Relaxed point defects in Ba4GeP4 (P-43n)

Each is one defect in a periodic cell, named by the atoms that it adds and removes. Nearby atoms may have rearranged, and its site needn't be the most stable one. Unless it was free, the lattice is the bulk crystal's, which may come from another functional.

One interstitial Ge atom (Ba32Ge9P32, charge +4), relaxed in r2SCAN:
73
Lattice="13.1623 0 0 0 13.1623 0 0 0 13.1623" pbc="T T T"
Ge 0.016 6.574 0.004
Ge 3.27 6.574 0.005
Ge 9.919 6.571 0.007
Ge 0.018 13.156 0.009
Ba 4.708 1.68 1.253
P 4.537 5.132 1.338
P 11.568 5.391 1.288
P 1.621 7.756 1.288
P 8.651 8.018 1.334
Ba 8.485 11.467 1.258
P 1.399 1.31 1.388
P 11.796 11.838 1.383
Ba 11.266 1.878 1.918
Ba 7.726 4.805 1.942
Ba 5.464 8.349 1.939
Ba 1.929 11.275 1.92
P 7.956 1.482 1.995
Ba 1.443 4.367 2.03
Ba 11.744 8.781 2.03
P 5.239 11.668 1.996
Ge 6.598 13.157 3.316
P 5.125 1.36 4.574
P 8.067 11.797 4.587
Ba 1.776 1.189 4.735
Ba 11.419 11.966 4.735
Ba 4.693 4.634 4.759
Ba 11.282 5.336 4.849
Ba 1.918 7.821 4.85
Ba 8.503 8.516 4.755
P 11.733 2.018 5.185
P 1.403 4.609 5.199
P 7.968 5.215 5.192
P 5.234 7.935 5.191
P 11.796 8.548 5.2
P 1.462 11.143 5.19
Ba 8.344 1.9 5.345
Ba 4.845 11.255 5.345
Ge 0.018 3.278 6.586
Ge 6.603 6.573 6.586
Ge 0.022 9.874 6.588
Ba 4.845 1.895 7.83
Ba 8.35 11.252 7.837
P 1.46 2.018 7.989
P 11.791 4.598 7.976
P 5.233 5.213 7.982
P 7.967 7.936 7.984
P 1.41 8.551 7.977
P 11.733 11.129 7.985
Ba 1.911 5.338 8.328
Ba 11.285 7.813 8.327
Ba 11.416 1.183 8.438
Ba 8.506 4.632 8.419
Ba 4.695 8.516 8.42
Ba 1.778 11.968 8.441
P 8.068 1.358 8.593
P 5.129 11.79 8.594
Ge 6.599 13.156 9.858
Ba 11.738 4.362 11.146
Ba 1.451 8.786 11.145
P 5.237 1.482 11.174
Ba 5.456 4.804 11.233
Ba 7.736 8.352 11.236
P 7.954 11.671 11.187
Ba 1.927 1.881 11.263
Ba 11.265 11.272 11.257
P 11.797 1.307 11.791
P 8.643 5.129 11.846
P 4.544 8.021 11.842
P 1.397 11.84 11.791
Ba 8.483 1.679 11.918
P 1.621 5.394 11.879
P 11.569 7.758 11.884
Ba 4.71 11.472 11.92

One interstitial Ge atom (Ba32Ge9P32, charge +2), relaxed in r2SCAN:
73
Lattice="13.1623 0 0 0 13.1623 0 0 0 13.1623" pbc="T T T"
Ge 9.798 6.631 0.031
Ge 3.188 6.715 0.056
Ba 4.885 1.543 1.242
Ba 8.563 11.423 1.242
P 1.441 1.724 1.267
P 4.26 4.983 1.357
P 8.493 8.074 1.367
P 11.938 11.969 1.42
P 11.038 5.285 1.531
P 1.951 8.055 1.52
Ba 11.847 8.6 1.79
Ba 11.226 1.985 1.907
Ba 5.331 8.397 1.944
Ba 1.958 11.319 1.925
P 8.015 1.435 2.021
Ba 7.782 4.833 1.954
P 5.298 11.635 1.999
Ba 0.936 4.951 2.085
Ge 6.66 13.108 3.337
Ba 1.765 1.282 4.624
P 5.149 1.307 4.577
P 8.093 11.764 4.613
Ba 4.63 4.605 4.749
Ba 8.487 8.487 4.68
Ba 11.432 11.972 4.697
Ba 11.168 5.382 4.944
Ba 1.931 7.892 4.896
P 11.788 8.595 5.13
P 11.727 2.065 5.161
P 1.358 4.685 5.22
P 7.912 5.169 5.231
P 5.212 7.897 5.183
P 1.472 11.184 5.218
Ba 8.362 1.906 5.344
Ba 4.851 11.238 5.358
Ge 0.002 3.321 6.573
Ge 6.572 6.552 6.587
Ge 13.139 9.881 6.587
Ba 4.893 1.87 7.811
P 1.512 1.979 7.812
Ba 8.358 11.224 7.837
P 7.935 7.924 7.95
P 5.191 5.192 7.964
P 11.711 11.175 7.962
P 11.815 4.574 8.104
P 1.355 8.58 8.071
Ba 11.42 1.25 8.441
Ba 1.893 5.332 8.363
Ba 11.237 7.837 8.366
Ba 1.779 11.882 8.411
Ba 8.5 4.654 8.509
Ba 4.662 8.479 8.479
P 8.096 1.336 8.557
P 5.142 11.766 8.583
Ge 6.635 13.139 9.856
Ba 1.923 1.689 10.931
P 5.269 1.441 11.131
Ba 5.37 4.815 11.18
Ba 7.805 8.35 11.236
Ba 11.256 11.306 11.227
P 7.977 11.683 11.188
Ba 1.179 8.618 11.413
Ba 11.81 4.659 11.468
P 11.811 1.398 11.729
P 4.52 8.01 11.81
P 11.137 7.98 11.75
P 1.407 11.829 11.825
Ba 8.502 1.741 11.897
P 8.515 5.129 11.851
P 1.857 5.247 11.887
Ba 4.72 11.404 11.879
Ge 0.052 0.136 13.11
Ge 2.978 3.545 13.083

One interstitial Ge atom (Ba32Ge9P32, charge +1, atomic moments summing to 0.5 μB), loosely relaxed in r2SCAN:
73
Lattice="13.1623 0 0 0 13.1623 0 0 0 13.1623" pbc="T T T"
Ge 9.809 6.618 0.021
Ge 3.238 6.74 0.049
Ge 2.988 3.635 0.063
P 1.397 1.656 1.217
Ba 8.537 11.421 1.235
Ba 4.853 1.582 1.254
P 4.48 5.149 1.355
P 8.51 8.079 1.354
P 11.843 11.855 1.398
P 11.048 5.271 1.528
P 1.97 8.079 1.505
Ba 11.859 8.57 1.78
Ba 11.262 1.958 1.893
Ba 7.797 4.83 1.938
Ba 1.927 11.356 1.908
P 8.009 1.442 2.024
Ba 5.345 8.394 1.955
P 5.283 11.652 2.005
Ba 0.981 4.946 2.058
Ge 6.649 13.119 3.333
Ba 1.765 1.299 4.616
P 5.143 1.322 4.586
P 8.083 11.774 4.617
Ba 4.646 4.632 4.711
Ba 8.493 8.489 4.669
Ba 11.424 11.953 4.676
Ba 11.188 5.366 4.92
Ba 1.929 7.894 4.879
P 11.789 8.585 5.128
P 11.724 2.05 5.171
P 1.369 4.672 5.219
P 7.923 5.187 5.227
P 5.213 7.923 5.204
P 1.467 11.193 5.219
Ba 8.356 1.912 5.343
Ba 4.839 11.251 5.351
Ge 0.004 3.311 6.583
Ge 6.575 6.562 6.59
Ge 13.138 9.882 6.583
Ba 4.876 1.88 7.817
P 1.5 1.98 7.85
Ba 8.347 11.225 7.835
P 5.194 5.196 7.959
P 7.944 7.929 7.951
P 11.7 11.168 7.954
P 11.811 4.572 8.101
P 1.352 8.578 8.062
Ba 1.9 5.329 8.369
Ba 11.239 7.827 8.363
Ba 1.766 11.893 8.432
Ba 11.416 1.243 8.455
Ba 8.494 4.654 8.516
Ba 4.661 8.488 8.485
P 8.085 1.337 8.552
P 5.131 11.77 8.571
Ge 6.62 13.136 9.851
Ba 1.927 1.72 11.032
P 5.26 1.441 11.133
Ba 5.356 4.811 11.215
Ba 7.799 8.34 11.244
Ba 11.23 11.267 11.23
P 7.96 11.674 11.177
Ba 1.185 8.589 11.41
Ba 11.838 4.634 11.484
P 11.767 1.349 11.733
P 11.148 7.95 11.73
P 8.533 5.118 11.833
P 4.527 8.05 11.78
P 1.377 11.797 11.799
Ba 8.488 1.735 11.899
P 1.892 5.265 11.874
Ba 4.703 11.411 11.889
Ge 13.158 0.06 13.125

P in place of one Ba atom (Ba31Ge8P33, charge +1), relaxed in r2SCAN:
72
Lattice="13.1623 0 0 0 13.1623 0 0 0 13.1623" pbc="T T T"
Ge 9.877 6.553 0.01
P 1.396 1.419 1.158
Ba 8.504 11.391 1.206
Ba 4.65 1.754 1.337
P 4.584 5.107 1.346
P 11.824 11.806 1.335
P 8.601 8.03 1.366
P 11.199 5.199 1.477
P 2.007 7.968 1.478
Ba 11.949 8.499 1.692
Ba 11.359 1.897 1.841
Ba 1.29 4.614 1.796
Ba 7.814 4.806 1.917
Ba 5.326 8.338 1.898
P 8.076 1.432 1.961
Ba 1.909 11.541 2.026
P 5.267 11.711 2.001
Ge 6.684 0.019 3.264
P 5.319 1.408 4.575
Ba 8.435 8.508 4.643
P 8.061 11.782 4.595
Ba 11.303 11.843 4.564
Ba 4.618 4.604 4.658
Ba 11.26 5.492 4.805
Ba 1.919 7.909 4.8
P 1.316 4.834 5.142
P 11.858 8.666 5.084
P 12.173 1.657 5.207
P 7.968 5.207 5.214
P 5.197 7.966 5.209
Ba 8.395 1.914 5.308
Ba 4.799 11.424 5.305
P 1.289 11.639 5.401
P 1.11 0.667 5.492
Ge 0.122 3.352 6.454
Ge 6.564 6.56 6.561
Ge 13.056 9.953 6.674
P 1.437 1.679 7.541
Ba 4.856 1.887 7.735
Ba 8.275 11.227 7.827
P 5.191 5.189 7.937
P 7.957 7.914 7.94
P 11.856 4.461 7.977
P 1.382 8.655 7.992
P 11.59 11.132 8.015
Ba 1.914 5.48 8.328
Ba 11.205 7.797 8.375
Ba 11.383 1.201 8.46
P 8.038 1.341 8.531
Ba 8.469 4.644 8.501
Ba 4.721 8.521 8.493
Ba 1.766 11.847 8.633
P 5.085 11.806 8.56
Ge 6.554 0.004 9.856
P 5.21 1.478 11.145
Ba 1.938 1.929 11.196
P 7.907 11.688 11.152
Ba 5.332 4.824 11.252
Ba 7.813 8.31 11.271
Ba 11.2 11.222 11.264
Ba 11.92 4.638 11.435
Ba 1.249 8.511 11.465
P 11.783 1.33 11.679
P 1.97 5.231 11.679
P 11.175 7.904 11.686
P 8.583 5.095 11.806
P 4.58 8.042 11.785
P 1.379 11.759 11.788
Ba 8.486 1.74 11.895
Ba 4.672 11.419 11.949
Ge 0.012 0.006 13.057
Ge 3.283 6.58 13.159

P in place of one Ba atom (Ba31Ge8P33, charge +3), loosely relaxed in r2SCAN:
72
Lattice="13.1623 0 0 0 13.1623 0 0 0 13.1623" pbc="T T T"
Ge 13.133 0.009 0.037
Ge 9.822 6.55 0.038
P 4.589 5.12 1.11
Ba 8.506 11.403 1.198
P 2.022 7.972 1.347
P 1.343 1.405 1.421
Ba 4.674 1.803 1.366
P 8.544 8.04 1.356
P 11.788 11.79 1.392
P 11.155 5.23 1.522
Ba 1.409 4.725 1.728
Ba 5.323 8.285 1.721
Ba 11.938 8.493 1.655
Ba 11.215 1.946 1.892
Ba 1.941 11.305 1.89
P 5.255 11.599 1.947
P 7.927 1.429 2.022
Ba 7.661 4.852 2.042
Ge 6.588 13.054 3.261
P 5.107 1.171 4.58
Ba 1.861 8.039 4.632
Ba 8.699 8.54 4.564
P 8.065 11.713 4.565
Ba 11.443 11.944 4.637
Ba 1.817 1.337 4.707
Ba 11.332 5.337 4.813
P 2.401 4.801 5.105
P 5.108 7.432 5.072
P 11.871 8.548 5.073
P 11.764 2.092 5.182
P 1.484 11.249 5.248
Ba 8.204 1.919 5.284
P 8.248 5.248 5.311
Ba 4.816 11.262 5.3
P 4.115 5.66 5.761
Ge 6.837 6.544 6.515
Ge 0.009 9.896 6.558
Ge 12.814 2.975 6.957
P 5.094 5.19 7.591
Ba 4.744 1.849 7.69
Ba 8.269 11.282 7.792
P 7.848 8.009 7.927
P 11.656 11.118 7.919
P 1.37 1.98 8
P 1.353 8.545 7.959
P 11.767 4.604 8.11
Ba 11.225 7.872 8.332
Ba 1.763 5.334 8.399
P 7.918 1.462 8.519
Ba 4.619 8.556 8.451
P 5.077 11.818 8.522
Ba 1.713 11.901 8.534
Ba 8.586 4.62 8.58
Ba 11.146 0.98 8.77
Ge 6.53 0.044 9.837
P 5.167 1.477 11.131
P 7.975 11.759 11.071
Ba 5.337 4.786 11.225
Ba 1.918 1.931 11.344
Ba 7.822 8.347 11.263
Ba 11.238 11.183 11.327
Ba 1.209 8.54 11.359
Ba 11.896 4.655 11.528
P 1.931 5.256 11.617
P 4.561 8.057 11.611
P 11.122 7.907 11.686
P 8.535 5.098 11.833
P 1.338 11.836 11.801
P 11.742 1.369 11.854
Ba 4.656 11.448 11.89
Ba 8.398 1.76 11.997
Ge 3.285 6.598 12.993

P in place of one Ba atom (Ba31Ge8P33, charge -1), relaxed in r2SCAN:
72
Lattice="13.1623 0 0 0 13.1623 0 0 0 13.1623" pbc="T T T"
Ge 0.002 0.036 0.029
Ge 9.825 6.549 0.064
Ba 8.537 11.406 1.234
P 8.541 8.056 1.347
P 1.385 1.418 1.404
Ba 4.702 1.819 1.428
P 4.642 5.321 1.446
P 1.947 8.051 1.398
P 11.814 11.807 1.394
P 11.165 5.246 1.55
Ba 11.907 8.498 1.747
Ba 5.343 8.465 1.753
Ba 1.414 4.758 1.926
P 5.25 11.691 1.911
P 7.948 1.434 2.034
Ba 11.267 1.949 1.987
Ba 1.926 11.3 1.952
Ba 7.709 4.878 2.212
Ge 6.602 13.05 3.299
P 4.347 5.662 3.593
P 5.101 1.098 4.616
P 8.066 11.653 4.559
Ba 1.802 1.321 4.732
Ba 8.567 8.381 4.654
Ba 11.439 11.877 4.708
P 5.291 7.434 4.765
Ba 1.978 7.647 4.775
Ba 11.309 5.262 4.883
P 11.858 8.517 5.099
P 1.265 4.495 5.22
P 1.507 11.142 5.232
Ba 8.274 1.856 5.34
P 11.633 1.895 5.322
Ba 4.85 11.139 5.334
P 8.205 5.093 5.402
Ge 6.558 6.312 6.485
Ge 0.063 9.806 6.558
Ge 13.094 3.225 6.674
Ba 4.836 2.036 7.678
P 7.806 8.013 7.778
Ba 8.326 11.24 7.831
P 1.443 1.929 8.004
P 1.415 8.505 7.997
P 11.727 11.073 7.975
P 5.268 5.248 8.123
P 11.808 4.531 8.196
Ba 1.946 5.269 8.287
Ba 11.215 7.785 8.281
Ba 4.675 8.44 8.478
Ba 1.769 11.914 8.479
Ba 11.394 1.187 8.556
P 8.036 1.375 8.571
Ba 8.534 4.659 8.595
P 5.108 11.831 8.553
Ge 6.563 0.047 9.849
P 5.217 1.517 11.178
Ba 7.835 8.317 11.2
P 7.94 11.711 11.152
Ba 1.928 1.942 11.275
Ba 5.327 4.857 11.294
Ba 1.17 8.566 11.323
Ba 11.242 11.262 11.265
Ba 11.935 4.682 11.509
P 2.021 5.243 11.749
P 11.12 7.927 11.696
P 4.546 8.139 11.709
P 11.77 1.389 11.849
P 1.36 11.836 11.802
P 8.525 5.096 11.911
Ba 4.656 11.484 11.886
Ba 8.467 1.761 11.976
Ge 3.231 6.739 13.101

P in place of one Ba atom (Ba31Ge8P33, charge -3), relaxed in r2SCAN:
72
Lattice="13.1623 0 0 0 13.1623 0 0 0 13.1623" pbc="T T T"
Ge 0.023 0.012 0.014
Ge 9.869 6.56 0.073
P 4.643 5.186 1.176
Ba 8.554 11.387 1.209
P 1.4 1.392 1.367
Ba 4.696 1.879 1.387
P 2.017 7.964 1.426
P 8.592 8.051 1.392
P 11.842 11.787 1.385
P 11.193 5.23 1.54
Ba 11.988 8.46 1.783
P 7.988 1.441 1.942
Ba 1.5 4.701 1.871
Ba 5.351 8.283 1.932
Ba 1.974 11.257 1.93
P 5.301 11.641 1.895
Ba 11.294 1.966 1.978
Ba 7.681 4.857 2.046
Ge 6.642 13.077 3.236
P 5.165 1.233 4.481
P 8.157 11.764 4.53
Ba 1.777 1.429 4.69
Ba 8.543 8.492 4.726
Ba 11.471 11.895 4.703
Ba 2.156 7.572 4.825
Ba 11.171 5.312 4.873
P 3.074 4.364 5.035
P 0.958 4.549 5.047
P 11.891 8.526 5.104
P 5.333 8.128 5.233
P 1.533 11.164 5.203
Ba 8.23 1.931 5.289
P 8.01 5.223 5.279
Ba 4.842 11.288 5.3
P 11.522 1.895 5.352
Ge 6.494 6.53 6.489
Ge 0.105 9.807 6.523
Ge 12.947 3.195 6.717
Ba 4.767 2.231 7.488
Ba 8.306 11.266 7.813
P 8.022 8.004 7.937
P 11.744 11.112 7.95
P 1.385 1.962 7.96
P 1.435 8.534 8.006
Ba 1.982 5.262 8.096
P 11.72 4.533 8.201
P 5.31 5.399 8.17
Ba 11.289 7.828 8.33
P 7.966 1.461 8.513
Ba 8.476 4.764 8.522
Ba 4.766 8.555 8.477
Ba 1.761 11.931 8.455
P 5.086 11.916 8.503
Ba 11.274 1.151 8.588
Ge 6.51 0.126 9.779
P 7.965 11.768 11.089
P 5.197 1.527 11.16
Ba 1.933 1.959 11.238
Ba 5.33 4.83 11.224
Ba 7.845 8.299 11.234
Ba 11.275 11.222 11.264
Ba 1.268 8.507 11.352
Ba 11.95 4.693 11.478
P 1.988 5.284 11.608
P 11.176 7.952 11.736
P 11.778 1.374 11.843
P 4.585 8.176 11.769
P 1.385 11.825 11.776
Ba 8.455 1.784 11.916
P 8.578 5.116 11.873
Ba 4.716 11.478 11.879
Ge 3.323 6.63 13.064

P in place of one Ba atom (Ba31Ge8P33, charge +2, atomic moments summing to 0.4 μB), loosely relaxed in r2SCAN:
72
Lattice="13.1623 0 0 0 13.1623 0 0 0 13.1623" pbc="T T T"
Ge 13.138 0.014 0.032
Ge 9.823 6.552 0.043
P 4.598 5.115 1.097
Ba 8.503 11.395 1.201
P 1.345 1.405 1.42
Ba 4.683 1.806 1.362
P 2.016 7.976 1.358
P 8.541 8.04 1.36
P 11.789 11.794 1.389
P 11.157 5.231 1.527
Ba 11.942 8.491 1.679
Ba 1.425 4.736 1.756
Ba 5.315 8.27 1.77
Ba 11.222 1.954 1.892
Ba 1.938 11.301 1.903
P 5.253 11.601 1.943
P 7.935 1.424 2.021
Ba 7.658 4.854 2.046
Ge 6.587 13.049 3.263
P 5.107 1.164 4.575
Ba 8.657 8.515 4.586
P 8.067 11.71 4.565
Ba 11.438 11.945 4.642
Ba 1.836 1.38 4.707
Ba 1.894 7.992 4.68
Ba 11.346 5.343 4.826
P 2.26 4.795 5.118
P 5.054 7.484 5.123
P 11.856 8.557 5.08
P 11.769 2.09 5.205
P 1.474 11.257 5.246
Ba 8.193 1.931 5.283
P 8.243 5.246 5.304
Ba 4.813 11.237 5.306
P 4.204 5.441 5.558
Ge 6.773 6.522 6.5
Ge 0.006 9.899 6.555
Ge 12.875 3.026 6.938
P 5.045 5.218 7.604
Ba 4.77 1.876 7.676
Ba 8.268 11.268 7.797
P 7.841 7.982 7.924
P 11.656 11.132 7.922
P 1.387 1.977 8.019
P 1.338 8.56 7.979
P 11.771 4.597 8.129
Ba 11.224 7.871 8.335
Ba 1.812 5.35 8.358
Ba 4.62 8.538 8.443
P 7.937 1.447 8.519
P 5.077 11.823 8.524
Ba 1.722 11.9 8.529
Ba 8.556 4.629 8.557
Ba 11.172 1.016 8.738
Ge 6.532 0.043 9.833
P 5.175 1.483 11.13
P 7.967 11.754 11.084
Ba 5.333 4.801 11.197
Ba 1.923 1.949 11.343
Ba 7.814 8.346 11.263
Ba 11.235 11.199 11.316
Ba 1.21 8.536 11.368
Ba 11.915 4.669 11.527
P 1.934 5.269 11.609
P 4.563 8.073 11.636
P 11.12 7.921 11.698
P 11.748 1.377 11.849
P 8.542 5.1 11.829
P 1.342 11.839 11.801
Ba 4.658 11.44 11.891
Ba 8.408 1.76 11.987
Ge 3.29 6.602 12.999

P in place of one Ba atom (Ba31Ge8P33, charge -2, atomic moments summing to 0.4 μB), relaxed in r2SCAN:
72
Lattice="13.1623 0 0 0 13.1623 0 0 0 13.1623" pbc="T T T"
Ge 0.019 0.016 0.019
Ge 9.863 6.562 0.068
P 4.621 5.16 1.16
Ba 8.544 11.395 1.208
Ba 4.708 1.854 1.341
P 1.394 1.398 1.386
P 2.021 7.963 1.426
P 8.59 8.052 1.39
P 11.839 11.788 1.383
P 11.194 5.225 1.529
Ba 1.468 4.714 1.833
Ba 11.98 8.464 1.78
P 7.981 1.451 1.94
Ba 5.354 8.287 1.913
Ba 1.973 11.259 1.925
P 5.296 11.647 1.895
Ba 11.27 1.951 1.951
Ba 7.672 4.863 2.049
Ge 6.636 13.093 3.23
P 5.153 1.248 4.478
P 8.15 11.791 4.537
Ba 1.797 1.344 4.719
Ba 8.559 8.507 4.712
Ba 11.466 11.895 4.693
Ba 2.183 7.642 4.833
Ba 11.184 5.317 4.865
P 1.076 4.581 5.121
P 11.899 8.518 5.101
P 3.156 4.326 5.166
P 5.362 8.143 5.205
P 1.53 11.151 5.209
Ba 8.233 1.947 5.286
P 11.592 1.932 5.297
P 8.05 5.249 5.276
Ba 4.852 11.29 5.295
Ge 6.513 6.551 6.469
Ge 0.088 9.807 6.534
Ge 12.989 3.185 6.725
Ba 4.769 2.171 7.526
Ba 8.294 11.257 7.813
P 11.731 11.111 7.941
P 1.39 1.953 7.982
P 5.218 5.375 8.037
P 7.976 7.976 7.954
P 1.42 8.523 8.009
P 11.726 4.541 8.161
Ba 1.928 5.28 8.28
Ba 11.259 7.831 8.328
P 7.982 1.452 8.51
Ba 8.452 4.746 8.505
Ba 4.743 8.559 8.464
Ba 1.756 11.915 8.469
P 5.085 11.913 8.504
Ba 11.282 1.149 8.579
Ge 6.521 0.117 9.781
P 5.201 1.533 11.14
P 7.962 11.766 11.09
Ba 5.352 4.855 11.201
Ba 7.848 8.326 11.243
Ba 1.932 1.952 11.262
Ba 11.268 11.23 11.264
Ba 1.253 8.525 11.369
Ba 11.924 4.678 11.477
P 1.961 5.284 11.627
P 11.17 7.949 11.734
P 4.582 8.153 11.746
P 11.779 1.369 11.831
P 1.387 11.83 11.788
Ba 8.457 1.783 11.914
P 8.572 5.119 11.864
Ba 4.718 11.469 11.875
Ge 3.32 6.631 13.059

Ba in place of one P atom (Ba33Ge8P31, charge +1), loosely relaxed in r2SCAN:
72
Lattice="13.1623 0 0 0 13.1623 0 0 0 13.1623" pbc="T T T"
Ge 3.282 6.642 0.027
Ge 9.814 6.607 0.041
Ge 0.012 0.069 0.072
Ba 0.821 4.871 0.976
Ba 8.559 11.392 1.183
Ba 4.763 1.614 1.356
P 8.519 8.065 1.373
P 11.848 11.821 1.416
P 1.353 1.475 1.49
P 4.327 5.048 1.476
P 10.976 5.212 1.544
P 1.893 7.902 1.488
Ba 11.864 8.537 1.83
P 7.975 1.474 1.941
Ba 7.754 4.799 1.866
Ba 1.992 11.288 1.934
P 5.305 11.602 1.927
Ba 11.185 1.896 1.992
Ba 5.349 8.37 1.963
Ge 6.705 13.064 3.26
Ba 2.196 3.501 3.668
P 8.243 11.699 4.541
P 4.428 1.782 4.731
Ba 8.534 8.508 4.657
Ba 11.404 11.837 4.697
Ba 5.14 4.87 4.752
Ba 11.171 5.281 4.877
Ba 2.014 7.825 4.854
Ba 1.464 0.674 5.183
P 11.702 2.024 5.212
P 11.868 8.445 5.171
Ba 8.138 1.812 5.274
P 8.054 5.284 5.316
P 5.277 8.08 5.291
P 1.612 10.859 5.268
Ba 4.959 11.49 5.281
Ge 0.043 3.375 6.559
Ge 0.02 9.763 6.64
Ge 6.639 6.734 6.704
Ba 8.347 11.284 7.825
Ba 4.716 2.006 7.875
P 11.762 11.169 7.938
P 5.176 5.322 7.966
P 7.975 8.028 8.048
P 1.384 1.982 8.067
P 11.741 4.59 8.06
P 1.337 8.481 8.117
Ba 1.867 5.317 8.372
Ba 11.214 7.807 8.371
Ba 11.392 1.294 8.46
P 8.009 1.403 8.528
Ba 8.436 4.642 8.513
Ba 4.614 8.573 8.532
Ba 1.764 11.847 8.63
P 5.105 11.857 8.557
Ge 6.569 0.062 9.844
P 7.974 11.745 11.129
P 5.24 1.503 11.205
Ba 1.952 1.924 11.278
Ba 11.723 4.673 11.252
Ba 5.306 4.846 11.278
Ba 7.809 8.369 11.283
Ba 11.272 11.305 11.263
Ba 1.214 8.566 11.443
P 2.025 5.365 11.497
P 8.511 5.153 11.82
P 11.184 7.94 11.778
P 11.847 1.452 11.855
Ba 8.493 1.756 11.913
P 4.603 8.085 11.896
Ba 4.732 11.443 11.917
P 1.414 11.865 11.883

Ba in place of one P atom (Ba33Ge8P31, charge +3), relaxed in r2SCAN:
72
Lattice="13.1623 0 0 0 13.1623 0 0 0 13.1623" pbc="T T T"
Ge 13.078 0.035 0.01
Ba 4.568 1.66 1.164
P 4.54 5.087 1.332
P 8.561 8.122 1.294
Ba 8.425 11.452 1.283
P 1.29 1.414 1.39
P 1.972 7.973 1.405
P 11.719 11.848 1.392
P 11.168 5.294 1.461
Ba 1.205 4.679 1.704
Ba 7.984 4.91 1.706
Ba 11.884 8.547 1.7
Ba 5.331 8.304 1.839
Ba 11.182 1.937 1.944
Ba 1.891 11.36 1.852
P 5.193 11.676 2.016
P 7.71 1.698 2.18
Ge 6.49 0.018 3.35
Ba 5.637 4.139 4.106
Ba 1.885 8.387 4.545
Ba 8.476 8.488 4.631
P 8.023 11.812 4.604
Ba 1.668 1.185 4.703
P 4.954 1.168 4.722
Ba 11.389 11.895 4.677
Ba 11.228 5.321 4.82
P 5.044 7.616 5.061
P 11.827 8.552 5.058
P 11.735 2.04 5.2
P 8.161 5.247 5.288
P 1.423 11.278 5.303
Ba 4.881 11.162 5.384
Ba 8.455 1.793 5.45
Ba 2.904 5.339 5.839
Ge 0.014 3.482 6.536
Ge 6.514 6.484 6.506
Ge 13.117 9.819 6.605
P 1.583 2.206 7.842
P 5.141 5.052 7.823
Ba 4.832 1.804 7.873
P 7.788 7.95 7.872
P 1.374 8.354 7.86
Ba 8.331 11.232 7.868
P 11.73 11.08 7.992
P 11.683 4.54 8.129
Ba 11.116 7.775 8.298
Ba 11.5 1.288 8.453
Ba 8.449 4.625 8.514
Ba 4.618 8.451 8.474
Ba 1.749 11.939 8.502
P 8.057 1.312 8.63
P 5.108 11.71 8.613
Ba 1.519 5.321 8.913
Ge 6.563 13.104 9.905
P 5.187 1.41 11.174
Ba 5.296 4.769 11.245
Ba 7.755 8.356 11.205
P 7.902 11.678 11.229
Ba 1.883 1.862 11.271
Ba 11.187 11.275 11.251
Ba 1.196 8.562 11.387
Ba 11.768 4.604 11.493
P 11.164 7.968 11.625
P 4.512 7.959 11.709
P 11.75 1.375 11.779
P 8.545 5.168 11.762
P 1.326 11.819 11.817
Ba 8.447 1.712 11.927
P 1.88 5.147 11.886
Ba 4.638 11.353 11.922
Ge 9.879 6.684 13.093
Ge 3.252 6.581 13.151

Ba in place of one P atom (Ba33Ge8P31, charge +5), loosely relaxed in r2SCAN:
72
Lattice="13.1623 0 0 0 13.1623 0 0 0 13.1623" pbc="T T T"
Ge 3.261 6.527 0.026
Ba 4.649 1.67 1.188
Ba 8.458 11.401 1.241
P 1.319 1.394 1.323
P 8.569 8.054 1.311
P 4.579 5.074 1.36
P 1.981 7.934 1.423
P 11.767 11.8 1.368
P 11.158 5.224 1.484
Ba 11.879 8.487 1.708
Ba 1.209 4.657 1.795
Ba 7.911 4.825 1.763
Ba 5.353 8.282 1.825
Ba 1.918 11.357 1.806
Ba 11.201 1.895 1.868
P 5.199 11.63 1.996
P 7.846 1.521 2.063
Ge 6.545 13.105 3.288
Ba 5.323 4.314 4.315
Ba 1.994 8.621 4.463
Ba 1.779 1.166 4.579
P 5.076 1.191 4.641
Ba 8.444 8.482 4.614
P 8.048 11.76 4.588
Ba 11.389 11.863 4.627
Ba 11.079 5.384 4.794
P 5.027 7.716 5.102
P 11.907 8.52 5.065
P 11.824 2.152 5.152
Ba 8.372 1.78 5.341
P 8.03 5.202 5.274
Ba 4.893 11.212 5.376
P 1.378 11.399 5.354
Ba 2.576 5.689 5.978
Ge 6.476 6.536 6.532
Ge 13.122 9.851 6.596
Ge 12.934 3.21 6.81
P 1.871 2.731 7.41
Ba 4.893 1.84 7.82
P 5.025 5.143 7.796
Ba 8.292 11.187 7.84
P 7.835 7.919 7.88
P 1.403 8.444 7.879
P 11.69 11.094 7.973
P 11.809 4.625 8.126
Ba 11.15 7.831 8.335
Ba 8.384 4.643 8.514
Ba 4.67 8.512 8.503
Ba 1.763 11.818 8.536
Ba 11.21 1.073 8.589
P 8.03 1.325 8.568
P 5.089 11.764 8.581
Ba 1.737 5.503 9.145
Ge 6.56 13.11 9.873
P 5.189 1.412 11.141
Ba 7.767 8.305 11.233
P 7.928 11.665 11.157
Ba 1.913 1.839 11.285
Ba 5.333 4.745 11.287
Ba 11.185 11.172 11.291
Ba 11.786 4.577 11.535
Ba 1.191 8.556 11.476
P 11.17 7.891 11.644
P 11.762 1.326 11.727
P 4.451 7.897 11.67
P 8.552 5.102 11.778
P 1.348 11.803 11.78
Ba 8.422 1.688 11.945
Ba 4.683 11.346 11.911
P 1.87 5.037 12.029
Ge 9.863 6.608 13.124
Ge 13.096 13.152 13.132
